Relaxed point defects in MgHgSeS (R3m)

Each is one defect in a periodic cell, named by the atoms that it adds and removes. Nearby atoms may have rearranged, and its site needn't be the most stable one. Unless it was free, the lattice is the bulk crystal's, which may come from another functional.

Cu in place of one Mg atom (CuHg12Mg11S12Se12, charge -1), relaxed in r2SCAN+rVV10:
48
Lattice="-8.3446 2.4089 -6.807 -2.0862 -8.4311 -6.807 -10.4308 1.2044 6.807" pbc="T T T"
Cu -10.443 -6.022 -13.572
Hg -10.409 -3.612 -10.558
Se -12.485 -4.83 -9.382
Se -8.376 -4.837 -9.373
Mg -16.757 -4.827 -6.804
Mg -12.531 -4.811 -6.814
Mg -8.353 -4.819 -6.8
Mg -14.606 -1.204 -6.802
Mg -10.417 -1.159 -6.809
S -14.628 -6.018 -6.193
S -10.448 -6.031 -6.179
S -6.263 -6.02 -6.17
S -16.693 -2.41 -6.169
S -12.509 -2.397 -6.172
S -8.348 -2.408 -6.172
S -10.357 1.252 -6.25
Hg -10.409 1.227 -3.751
Hg -6.255 1.216 -3.749
Hg -14.514 -6.086 -3.628
Hg -10.533 -6.087 -3.614
Hg -6.223 -6.027 -3.602
Hg -16.701 -2.421 -3.595
Hg -12.508 -2.408 -3.595
Hg -8.337 -2.372 -3.604
Hg -4.124 -2.377 -3.606
Hg -14.596 1.21 -3.598
Se -8.358 -7.204 -2.579
Se -14.608 -3.641 -2.581
Se -10.418 -3.643 -2.582
Se -6.248 -3.603 -2.572
Se -2.069 -3.649 -2.583
Se -16.711 0.004 -2.582
Se -12.488 0.016 -2.581
Se -8.349 0.036 -2.576
Se -4.195 0.038 -2.584
Mg -10.471 -3.668 -0.001
Mg -14.578 -3.647 0.002
Mg -16.708 0.043 0.002
Mg -12.526 -0.005 -0.007
Mg -8.348 -0.013 -0.007
Mg -4.13 -0.004 -0.003
S -12.527 -4.928 0.559
S -14.614 -1.208 0.626
S -10.44 -1.229 0.613
S -6.246 -1.2 0.633
S -16.793 2.459 0.56
Hg -10.44 -1.107 3.178
Se -10.448 1.188 4.397

Cu in place of one Mg atom (CuHg12Mg11S12Se12, charge +1), relaxed in r2SCAN+rVV10:
48
Lattice="-8.3446 2.4089 -6.807 -2.0862 -8.4311 -6.807 -10.4308 1.2044 6.807" pbc="T T T"
Hg -10.408 -3.645 -10.523
Se -12.508 -4.852 -9.376
Se -8.379 -4.839 -9.339
Mg -12.525 -4.801 -6.777
Mg -4.142 -4.84 -6.771
Mg -14.596 -1.201 -6.767
Mg -10.388 -1.18 -6.809
Mg -6.261 -1.17 -6.773
Cu -8.387 2.382 -6.791
Mg -16.745 -4.818 -6.731
Mg -8.348 -4.82 -6.749
S -10.339 1.26 -6.276
S -14.615 -6.017 -6.15
S -12.49 -2.386 -6.166
S -10.456 -6.038 -6.131
S -6.257 -6.014 -6.145
S -16.684 -2.407 -6.13
S -8.337 -2.411 -6.146
Hg -10.399 1.225 -3.764
Hg -6.278 1.245 -3.721
Hg -14.527 -6.106 -3.602
Hg -10.396 -6.005 -3.591
Hg -6.232 -6.024 -3.594
Hg -16.686 -2.407 -3.566
Hg -12.532 -2.416 -3.614
Hg -8.334 -2.386 -3.594
Hg -4.134 -2.385 -3.625
Hg -14.615 1.193 -3.615
Se -14.612 -3.655 -2.561
Se -2.084 -3.663 -2.596
Se -6.26 -3.614 -2.556
Se -16.73 0.012 -2.563
Se -12.481 0.019 -2.612
Se -8.37 0.024 -2.573
Se -4.221 0.029 -2.596
Se -8.356 -7.242 -2.528
Se -10.45 -3.619 -2.528
Mg -12.5 0.009 0.002
Mg -8.334 -0.016 0.026
Mg -4.133 0.026 -0.003
Mg -10.458 -3.665 0.076
S -12.531 -4.949 0.586
S -14.591 -1.198 0.624
S -6.226 -1.194 0.64
S -16.808 2.46 0.581
S -10.432 -1.22 0.653
Hg -10.461 -1.092 3.2
Se -10.414 1.215 4.414

Cu in place of one Mg atom (CuHg12Mg11S12Se12, atomic moments summing to 0.8 μB), relaxed in r2SCAN+rVV10:
48
Lattice="-8.3446 2.4089 -6.807 -2.0862 -8.4311 -6.807 -10.4308 1.2044 6.807" pbc="T T T"
Hg -10.402 -3.645 -10.536
Se -12.491 -4.849 -9.387
Se -8.37 -4.846 -9.359
Mg -16.743 -4.824 -6.777
Mg -12.528 -4.815 -6.802
Mg -8.356 -4.827 -6.776
Mg -4.15 -4.845 -6.798
Mg -14.602 -1.211 -6.796
Mg -10.403 -1.19 -6.832
Mg -6.272 -1.178 -6.805
S -10.356 1.249 -6.301
S -14.619 -6.026 -6.166
S -6.26 -6.019 -6.164
S -16.689 -2.414 -6.153
S -12.5 -2.399 -6.181
S -8.344 -2.416 -6.165
S -10.456 -6.042 -6.14
Hg -10.389 1.232 -3.785
Hg -6.279 1.234 -3.752
Hg -14.536 -6.091 -3.608
Hg -10.402 -6.011 -3.584
Hg -6.213 -6.018 -3.601
Hg -16.69 -2.423 -3.582
Hg -12.523 -2.403 -3.618
Hg -8.322 -2.376 -3.602
Hg -4.124 -2.377 -3.628
Hg -14.601 1.189 -3.622
Se -8.332 -7.239 -2.557
Se -2.077 -3.661 -2.608
Se -14.6 -3.645 -2.575
Se -10.432 -3.607 -2.552
Se -6.244 -3.605 -2.573
Se -16.711 0.002 -2.581
Se -12.466 0.027 -2.617
Se -8.36 0.035 -2.584
Se -4.217 0.038 -2.608
Mg -10.458 -3.661 0.036
Mg -12.509 0 -0.021
Mg -8.343 -0.018 0.002
Mg -4.147 0.015 -0.025
Cu -0.043 -0.014 0.007
S -16.8 2.456 0.548
S -12.528 -4.939 0.563
S -14.6 -1.203 0.612
S -10.437 -1.22 0.641
S -6.238 -1.203 0.622
Hg -10.446 -1.113 3.202
Se -10.413 1.216 4.39
